Relaxed structures: I4/mmm Sr2TiO4(001) on R-3 Ba2BiSbO6(01-12)

5 cells of Sr2TiO4(001) on 2 of Ba2BiSbO6(01-12), with [120] along [2-201]; the film is strained by −1.2% and −2.0% in the plane and +1.2% along its normal. The learned potential PET-MAD placed the film on the substrate, for up to three pairs of terminations. DFT then relaxed up to 6 Å on each side of the interface, with the rest of the substrate held and the rest of the film rigid, and the same atoms of each slab alone.

The interface (20 Ba, 10 Bi, 120 O, 10 Sb, 30 Sr and 15 Ti atoms), relaxed in r2SCAN+rVV10:
205
Lattice="6.0145 6.0659 0 -6.0145 6.0659 0 0 0 53.76" pbc="T T F"
O -2.992 8.901 7.029
O 3.022 8.901 7.029
Ba -0.361 2.922 7.209
Ba -0.361 8.988 7.209
O 1.27 4.339 8.842
O 1.27 10.405 8.842
Sb 2.796 3.008 8.921
Bi -0.201 6.025 8.935
Bi 5.813 6.025 8.935
Sb 2.796 9.074 8.921
O -1.718 4.401 8.982
O 4.297 4.401 8.982
O 1.352 1.627 9.178
O 1.352 7.693 9.178
O -1.719 7.723 9.286
O 4.296 7.723 9.286
O 2.744 3.295 10.909
Ba -3.217 6.058 10.948
Ba 2.797 6.058 10.948
O 2.744 9.361 10.909
Ba -0.191 3.034 11.047
Ba -0.191 9.1 11.047
O -0.128 5.795 11.077
O -0.128 11.861 11.077
O 1.102 1.538 12.912
O -1.702 7.316 12.942
O 4.312 7.316 12.942
O 1.102 7.604 12.912
Bi 2.852 3.033 13.13
Sb -0.155 6.066 13.13
Sb 5.859 6.066 13.13
Bi 2.852 9.099 13.13
O -1.412 4.528 13.347
O -4.622 4.816 13.318
O 1.392 4.816 13.318
O -1.412 10.594 13.347
O -0.152 0.288 15.107
O -0.152 6.354 15.107
Ba -0.139 3.033 15.272
Ba -3.127 6.066 15.258
Ba 2.887 6.066 15.258
Ba -0.139 9.099 15.272
O -3.114 8.811 15.423
O 2.9 8.811 15.423
O 1.356 4.283 17.212
O -1.853 4.571 17.183
O 4.161 4.571 17.183
O 1.356 10.349 17.212
Sb 2.904 3.033 17.4
Bi -0.103 6.066 17.4
Bi 5.911 6.066 17.4
Sb 2.904 9.099 17.4
O -1.563 1.783 17.588
O -4.368 7.561 17.618
O 1.647 7.561 17.618
O -1.563 7.849 17.588
O -3.107 3.321 19.378
O 2.907 3.321 19.378
Ba -0.068 3.033 19.529
Ba -3.094 6.066 19.542
Ba 2.92 6.066 19.542
Ba -0.068 9.099 19.529
O -0.055 5.778 19.694
O -0.055 11.844 19.694
O 1.205 1.538 21.454
O -1.599 7.316 21.483
O 4.415 7.316 21.483
O 1.205 7.604 21.454
Bi 2.955 3.033 21.671
Sb -0.052 6.066 21.671
Sb 5.963 6.066 21.671
Bi 2.955 9.099 21.671
O -1.309 4.528 21.888
O -4.519 4.816 21.859
O 1.496 4.816 21.859
O -1.309 10.594 21.888
O -0.053 0.308 23.741
O -0.068 6.252 23.742
Ba 0.006 9.083 23.719
Ba -0.036 3.061 23.777
Ba 2.989 6.1 23.841
Ba -3.008 6.055 23.869
O -3.117 8.827 23.862
O 3.114 8.873 23.9
O -1.564 10.506 25.444
O 1.5 10.484 25.47
O 1.526 4.41 25.609
O -1.612 4.452 25.741
O 1.494 7.714 25.702
Sb 3.025 3.067 25.817
O -1.505 7.768 25.777
Bi -0.019 0.023 25.865
Bi -0.015 6.132 25.883
Sb 2.96 9.119 25.901
O 1.569 1.663 25.984
O -1.519 1.74 26.06
Ba 0.202 3.176 27.609
Ba -0.088 9.177 27.575
O 3.171 3.314 27.728
O 2.56 9.229 27.778
O -0.624 7.621 29.923
O 0.328 11.213 29.939
O 1.354 2.803 30.04
O -1.709 3.922 30.101
Sr 3.791 4.003 30.051
Sr -3.157 6.382 30.054
O 2.83 6.375 30.127
Sr 1.914 8.771 30.106
Sr -0.848 1.441 30.289
Sr 0.455 5.284 30.305
O -2.589 8.208 31.813
O -3.758 4.571 31.865
Ti 0.431 11.198 31.907
Ti 1.6 2.724 32.025
Ti -1.932 3.985 32.02
O 2.224 4.553 32.044
O -1.37 5.818 31.98
O -4.978 6.968 31.951
Ti -0.767 7.655 31.95
O -0.165 9.423 31.993
O 4.649 5.778 32.056
Ti 2.835 6.378 32.083
O 1.031 6.999 32.075
O 3.459 8.211 32.059
O -0.161 3.355 32.227
Sr -0.748 1.487 33.897
Sr 0.411 5.212 33.902
Sr -3.183 6.378 33.856
Sr 1.635 8.859 33.869
Sr -1.957 10.008 33.868
O 1.721 2.664 34.016
O -2.035 4.038 34.04
O -0.827 7.645 33.979
O 0.479 11.216 33.991
O 2.842 6.372 34.062
O -0.767 1.534 36.354
O 0.436 5.174 36.354
O -3.172 6.387 36.354
O 1.639 8.813 36.354
O -1.969 10.026 36.354
Sr 1.638 2.749 36.5
Sr -1.971 3.962 36.5
Sr 2.841 6.389 36.5
Sr -0.768 7.602 36.5
Sr 0.435 11.242 36.5
Ti -0.767 1.535 38.365
O -0.165 3.355 38.365
O -3.774 4.568 38.365
O 2.24 4.567 38.366
Ti 0.436 5.175 38.365
O -1.368 5.78 38.366
O 4.646 5.781 38.365
Ti -3.173 6.388 38.365
O -4.977 6.993 38.366
O 1.038 6.995 38.365
O -2.571 8.208 38.365
O 3.443 8.207 38.366
Ti 1.638 8.814 38.365
O -0.166 9.42 38.366
Ti -1.97 10.027 38.365
Sr 1.638 2.749 40.23
Sr -1.971 3.962 40.23
Sr 2.841 6.389 40.23
Sr -0.768 7.602 40.23
Sr 0.435 11.241 40.23
O -0.767 1.535 40.377
O 0.436 5.174 40.377
O -3.173 6.388 40.377
O 1.639 8.814 40.377
O -1.97 10.027 40.377
O 1.637 2.748 42.718
O -1.972 3.961 42.718
O 2.84 6.387 42.718
O -0.769 7.6 42.718
O 0.434 11.24 42.718
Sr -0.769 1.539 42.861
Sr 0.434 5.179 42.861
Sr -3.175 6.392 42.861
Sr 1.637 8.819 42.861
Sr -1.972 10.032 42.861
Ti 1.635 2.752 44.746
O -0.167 3.354 44.733
Ti -1.973 3.966 44.746
O -3.776 4.567 44.733
O 2.239 4.569 44.734
O -1.369 5.782 44.734
O 4.644 5.781 44.733
Ti 2.838 6.392 44.746
O -4.978 6.995 44.734
O 1.035 6.994 44.733
Ti -0.771 7.605 44.746
O -2.573 8.207 44.733
O 3.442 8.209 44.734
O -0.167 9.422 44.734
Ti 0.432 11.245 44.746
Sr -0.769 1.543 46.559
Sr 0.433 5.182 46.559
Sr -3.175 6.396 46.559
Sr 1.636 8.822 46.559
Sr -1.972 10.035 46.559
O 1.637 2.746 46.708
O -1.971 3.959 46.708
O 2.84 6.386 46.708
O -0.768 7.599 46.708
O 0.434 11.238 46.708

The strained slab of I4/mmm Sr2TiO4(001) alone (60 O, 30 Sr and 15 Ti atoms), relaxed in r2SCAN+rVV10:
105
Lattice="6.0145 6.0659 0 -6.0145 6.0659 0 0 0 30.24" pbc="T T F"
O 1.641 2.751 6.784
O -1.967 3.964 6.783
O 2.844 6.39 6.783
O -0.765 7.604 6.783
O 0.439 11.244 6.783
Sr -0.765 1.541 6.936
Sr 0.437 5.179 6.936
Sr -3.173 6.394 6.936
Sr 1.64 8.819 6.936
Sr -1.97 10.033 6.936
Ti -1.969 3.966 8.748
Ti 2.843 6.393 8.749
Ti -0.766 7.606 8.747
Ti 0.437 11.245 8.748
Ti 1.64 2.753 8.751
O -0.163 3.358 8.76
O -3.772 4.571 8.759
O 2.243 4.571 8.758
O -1.366 5.785 8.757
O 4.648 5.784 8.76
O -4.974 6.998 8.758
O 1.04 6.998 8.76
O -2.569 8.211 8.76
O 3.446 8.211 8.758
O -0.163 9.424 8.757
Sr -0.766 1.539 10.637
Sr 0.437 5.18 10.637
Sr -3.171 6.391 10.637
Sr 1.64 8.818 10.637
Sr -1.967 10.031 10.637
O 1.641 2.751 10.775
O -1.968 3.965 10.776
O 2.844 6.391 10.775
O -0.764 7.604 10.776
O 0.438 11.243 10.776
O -0.763 1.536 13.109
O 0.439 5.176 13.109
O -3.169 6.389 13.109
O 1.642 8.816 13.109
O -1.966 10.029 13.109
Sr 1.641 2.752 13.255
Sr -1.968 3.965 13.255
Sr 2.844 6.391 13.255
Sr -0.765 7.604 13.255
Sr 0.438 11.244 13.255
Ti -0.764 1.538 15.12
O -0.162 3.357 15.119
O -3.771 4.571 15.119
O 2.243 4.569 15.121
Ti 0.439 5.177 15.12
O -1.365 5.783 15.121
O 4.649 5.784 15.119
Ti -3.17 6.39 15.12
O -4.974 6.996 15.121
O 1.041 6.997 15.119
O -2.568 8.21 15.119
O 3.446 8.209 15.121
Ti 1.641 8.817 15.12
O -0.162 9.422 15.121
Ti -1.967 10.03 15.12
Sr 1.641 2.752 16.985
Sr -1.968 3.965 16.985
Sr 2.844 6.391 16.985
Sr -0.765 7.604 16.985
Sr 0.438 11.244 16.985
O -0.764 1.537 17.131
O 0.439 5.177 17.131
O -3.17 6.39 17.131
O 1.642 8.816 17.131
O -1.967 10.03 17.131
O 1.64 2.75 19.473
O -1.969 3.963 19.473
O 2.843 6.39 19.473
O -0.766 7.603 19.473
O 0.437 11.242 19.473
Sr -0.766 1.542 19.615
Sr 0.437 5.181 19.615
Sr -3.172 6.395 19.615
Sr 1.64 8.821 19.615
Sr -1.969 10.034 19.615
Ti 1.638 2.755 21.501
O -0.164 3.357 21.488
Ti -1.97 3.968 21.501
O -3.773 4.57 21.488
O 2.242 4.571 21.489
O -1.366 5.785 21.489
O 4.647 5.783 21.488
Ti 2.841 6.394 21.501
O -4.975 6.998 21.489
O 1.039 6.996 21.488
Ti -0.768 7.607 21.501
O -2.57 8.21 21.488
O 3.445 8.211 21.489
O -0.164 9.424 21.489
Ti 0.435 11.247 21.501
Sr -0.766 1.545 23.314
Sr 0.437 5.185 23.314
Sr -3.172 6.398 23.314
Sr 1.639 8.824 23.314
Sr -1.969 10.037 23.314
O 1.64 2.748 23.462
O -1.968 3.962 23.462
O 2.843 6.388 23.462
O -0.765 7.601 23.462
O 0.437 11.241 23.462

The interface (20 Ba, 10 Bi, 120 O, 10 Sb, 30 Sr and 15 Ti atoms), relaxed in r2SCAN+rVV10:
205
Lattice="6.0145 6.0659 0 -6.0145 6.0659 0 0 0 53.76" pbc="T T F"
O -3.176 8.734 7.032
O 2.839 8.734 7.032
Ba -3.183 6.199 7.206
Ba 2.831 6.199 7.206
Sb 2.83 3.022 8.913
O -1.839 4.534 8.891
O 1.449 4.496 8.888
O 4.176 4.534 8.891
Bi -0.179 6.042 8.933
Bi 5.836 6.042 8.933
Sb 2.83 9.088 8.913
O 1.449 10.562 8.888
O 1.477 1.519 9.239
O -1.808 7.603 9.239
O 1.477 7.585 9.239
O 4.206 7.603 9.239
Ba -0.185 3.008 10.923
O -3.172 3.269 10.907
O 2.843 3.269 10.907
Ba -0.185 9.074 10.923
O -0.163 5.77 11.073
Ba -3.2 6.026 11.053
Ba 2.814 6.026 11.053
O -0.162 11.836 11.073
O 1.102 1.538 12.909
O -1.702 7.316 12.938
O 4.312 7.316 12.938
O 1.102 7.604 12.909
Bi 2.852 3.033 13.126
Sb -0.155 6.066 13.126
Sb 5.859 6.066 13.126
Bi 2.852 9.099 13.126
O -1.412 4.528 13.343
O -4.622 4.816 13.314
O 1.392 4.816 13.314
O -1.412 10.594 13.343
O -0.152 0.288 15.103
O -0.152 6.354 15.103
Ba -0.139 3.033 15.268
Ba -3.127 6.066 15.255
Ba 2.887 6.066 15.255
Ba -0.139 9.099 15.268
O -3.114 8.811 15.42
O 2.9 8.811 15.42
O 1.356 4.283 17.209
O -1.853 4.571 17.18
O 4.161 4.571 17.18
O 1.356 10.349 17.209
Sb 2.904 3.033 17.397
Bi -0.103 6.066 17.397
Bi 5.911 6.066 17.397
Sb 2.904 9.099 17.397
O -1.563 1.783 17.585
O -4.368 7.561 17.614
O 1.647 7.561 17.614
O -1.563 7.849 17.585
O -3.107 3.321 19.374
O 2.907 3.321 19.374
Ba -0.068 3.033 19.526
Ba -3.094 6.066 19.539
Ba 2.92 6.066 19.539
Ba -0.068 9.099 19.526
O -0.055 5.778 19.691
O -0.055 11.844 19.691
O 1.205 1.538 21.451
O -1.599 7.316 21.48
O 4.415 7.316 21.48
O 1.205 7.604 21.451
Bi 2.955 3.033 21.668
Sb -0.052 6.066 21.668
Sb 5.963 6.066 21.668
Bi 2.955 9.099 21.668
O -1.309 4.528 21.885
O -4.519 4.816 21.856
O 1.496 4.816 21.856
O -1.309 10.594 21.885
O -0.105 0.272 23.747
Ba -3.021 6.104 23.719
O 0.032 6.312 23.744
Ba 2.988 6.097 23.759
O -3.101 8.983 23.845
Ba -0.046 3.064 23.896
O 2.956 8.836 23.912
Ba 0.002 9.125 23.856
O -4.448 4.548 25.465
O -1.678 4.573 25.518
O 4.326 4.521 25.616
O 1.602 4.485 25.718
O -1.631 7.641 25.695
Sb 2.99 3.018 25.812
O -4.393 7.6 25.764
Bi 0.004 0.026 25.872
Sb -3.049 3.104 25.915
Bi -0.046 6.109 25.874
O -1.638 1.667 26.027
O 1.633 7.644 26.035
Ba 3.005 5.832 27.581
Ba -3 6.224 27.618
O -2.946 9.082 27.738
O -3.125 3.649 27.763
O -1.149 5.868 29.92
O -4.684 6.841 29.946
Sr 0.071 3.274 30.044
O 2.58 4.828 30.034
Sr -3.562 4.264 30.114
O 3.694 7.942 30.107
Sr -2.271 8.447 30.061
O 0.086 9.419 30.125
Sr 5.017 5.748 30.327
Sr 1.23 7.057 30.265
O 1.905 2.749 31.83
O -1.693 3.925 31.872
O 0.682 5.162 31.933
Ti -1.137 5.762 31.904
O -0.462 1.512 31.998
Ti 2.481 4.587 32.026
O -2.898 6.367 32.006
Ti -4.655 6.974 31.953
O -0.502 7.576 32.039
Ti 3.732 8.151 32.032
O -1.718 10.022 32.049
O 1.911 8.775 32.054
Ti 0.091 9.402 32.083
O 0.714 11.222 32.079
O 3.114 6.364 32.21
Sr 0.096 3.344 33.857
Sr -3.463 4.556 33.871
Sr 4.951 5.784 33.905
Sr 1.259 6.955 33.896
Sr -2.322 8.172 33.869
O 2.427 4.48 34.015
O -1.109 5.716 33.987
O -4.664 7.032 33.992
O 3.778 8.251 34.043
O 0.088 9.392 34.061
O 0.106 3.334 36.356
O -3.503 4.548 36.356
O 4.917 5.761 36.356
O 1.309 6.974 36.356
O -2.3 8.187 36.356
Sr 2.51 4.549 36.502
Sr -1.098 5.763 36.502
Sr -4.707 6.976 36.502
Sr 3.713 8.189 36.502
Sr 0.105 9.402 36.502
O -0.496 1.516 38.367
O 1.91 2.728 38.368
Ti 0.105 3.335 38.367
O -1.699 3.941 38.368
Ti -3.504 4.548 38.367
O 0.707 5.155 38.367
Ti 4.917 5.762 38.367
O -2.901 6.368 38.367
O 3.113 6.367 38.368
Ti 1.308 6.975 38.367
O -0.496 7.58 38.368
Ti -2.301 8.188 38.367
O 1.91 8.795 38.367
O -1.699 10.008 38.367
O 0.707 11.22 38.368
Sr 2.51 4.549 40.232
Sr -1.098 5.763 40.232
Sr -4.707 6.976 40.232
Sr 3.713 8.189 40.232
Sr 0.105 9.402 40.232
O 0.105 3.335 40.379
O -3.503 4.548 40.379
O 4.917 5.761 40.379
O 1.308 6.975 40.379
O -2.3 8.188 40.379
O 2.509 4.548 42.72
O -1.099 5.761 42.72
O -4.708 6.974 42.72
O 3.712 8.187 42.72
O 0.104 9.401 42.72
Sr 0.103 3.34 42.863
Sr -3.505 4.553 42.863
Sr 4.915 5.766 42.863
Sr 1.306 6.979 42.863
Sr -2.302 8.192 42.863
O -0.498 1.515 44.736
O 1.909 2.729 44.736
O -1.7 3.943 44.736
Ti 2.508 4.553 44.748
O 0.705 5.154 44.736
Ti -1.101 5.766 44.748
O -2.904 6.368 44.736
O 3.112 6.369 44.736
Ti -4.71 6.979 44.748
O -0.497 7.582 44.736
Ti 3.711 8.192 44.748
O 1.908 8.794 44.736
Ti 0.102 9.405 44.748
O -1.701 10.007 44.736
O 0.706 11.222 44.736
Sr 0.103 3.343 46.561
Sr -3.506 4.556 46.561
Sr 4.915 5.769 46.561
Sr 1.306 6.983 46.561
Sr -2.303 8.196 46.561
O 2.51 4.546 46.71
O -1.099 5.759 46.71
O -4.708 6.973 46.71
O 3.713 8.186 46.71
O 0.104 9.399 46.71
